Relaxed crystal structures

NdCu3FeTi3O12 (R-3), relaxed in r2SCAN+U:
{"group": "R-3", "cell": {"a": 10.535, "c": 6.425}, "sites": [["Nd", "3a", 0, 0, 0], ["Cu", "9e", 0.5, 0, 0], ["Fe", "3b", 0, 0, 0.5], ["Ti", "9d", 0.5, 0, 0.5], ["O", "18f", 0.0174, 0.1627, 0.6853], ["O", "18f", 0.0416, 0.2591, 0.0841]]}

FeSc4Al3O12 (P-6m2), relaxed in r2SCAN+U:
{"group": "P-6m2", "cell": {"a": 3.246, "c": 23.205}, "sites": [["Sc", "2g", 0, 0, 0.1305], ["Sc", "2g", 0, 0, 0.3768], ["Fe", "1c", "1/3", "2/3", 0], ["Al", "2i", "2/3", "1/3", 0.2536], ["Al", "1d", "1/3", "2/3", 0.5], ["O", "1a", 0, 0, 0], ["O", "1b", 0, 0, 0.5], ["O", "2g", 0, 0, 0.2536], ["O", "2h", "1/3", "2/3", 0.0869], ["O", "2i", "2/3", "1/3", 0.1737], ["O", "2i", "2/3", "1/3", 0.3336], ["O", "2h", "1/3", "2/3", 0.42]]}

FeSc4Al3O12 (P-6m2), relaxed in HSE06:
{"group": "P-6m2", "cell": {"a": 3.243, "c": 23.162}, "sites": [["Sc", "2g", 0, 0, 0.1304], ["Sc", "2g", 0, 0, 0.3768], ["Fe", "1c", "1/3", "2/3", 0], ["Al", "2i", "2/3", "1/3", 0.2536], ["Al", "1d", "1/3", "2/3", 0.5], ["O", "1a", 0, 0, 0], ["O", "1b", 0, 0, 0.5], ["O", "2g", 0, 0, 0.2536], ["O", "2h", "1/3", "2/3", 0.0869], ["O", "2i", "2/3", "1/3", 0.1735], ["O", "2i", "2/3", "1/3", 0.3337], ["O", "2h", "1/3", "2/3", 0.4199]]}

Ag3FeSc3RhO9 (P3m1), relaxed in r2SCAN+U:
{"group": "P3m1", "cell": {"a": 3.217, "c": 24.506}, "sites": [["Fe", "1b", "1/3", "2/3", 0], ["O", "1a", 0, 0, 0], ["O", "1b", "1/3", "2/3", 0.0827], ["Sc", "1a", 0, 0, 0.1245], ["O", "1c", "2/3", "1/3", 0.1661], ["Ag", "1c", "2/3", "1/3", 0.2509], ["O", "1c", "2/3", "1/3", 0.3357], ["Rh", "1b", "1/3", "2/3", 0.3737], ["O", "1a", 0, 0, 0.4116], ["Ag", "1a", 0, 0, 0.4965], ["O", "1a", 0, 0, 0.5813], ["Sc", "1b", "1/3", "2/3", 0.6229], ["O", "1c", "2/3", "1/3", 0.6645], ["Ag", "1c", "2/3", "1/3", 0.7492], ["O", "1c", "2/3", "1/3", 0.8339], ["Sc", "1a", 0, 0, 0.8755], ["O", "1b", "1/3", "2/3", 0.9173]]}

Ag3FeSc3RhO9 (Pmm2), relaxed in r2SCAN+U:
{"group": "Pmm2", "cell": {"a": 3.224, "b": 24.635, "c": 5.528}, "sites": [["Fe", "1a", 0, 0, 0.3333], ["Fe", "1c", 0.5, 0, 0.8337], ["O", "1a", 0, 0, 0.003], ["O", "1c", 0.5, 0, 0.5033], ["O", "2g", 0, 0.0823, 0.338], ["O", "2h", 0.5, 0.0824, 0.839], ["Sc", "2g", 0, 0.1244, 0.0048], ["Sc", "2h", 0.5, 0.1239, 0.5049], ["O", "2g", 0, 0.1655, 0.6704], ["O", "2h", 0.5, 0.1659, 0.1711], ["Ag", "2g", 0, 0.2498, 0.6607], ["Ag", "2h", 0.5, 0.2502, 0.1774], ["O", "2g", 0, 0.3341, 0.6579], ["O", "2h", 0.5, 0.3346, 0.1715], ["Rh", "2g", 0, 0.3749, 0.3271], ["Sc", "2h", 0.5, 0.375, 0.8268], ["O", "2g", 0, 0.4156, -0.0037], ["O", "2h", 0.5, 0.4154, 0.4826], ["Ag", "1b", 0, 0.5, 0.002], ["Ag", "1d", 0.5, 0.5, 0.4716]]}
